Relaxed crystal structures

LiAgF4 (C2/m), relaxed in r2SCAN:
{"group": "C2/m", "cell": {"a": 5.751, "b": 5.309, "c": 4.79, "beta": 92.71}, "sites": [["Li", "2a", 0, 0, 0], ["Ag", "2d", 0, 0.5, 0.5], ["F", "8j", 0.1362, 0.251, 0.7505]]}
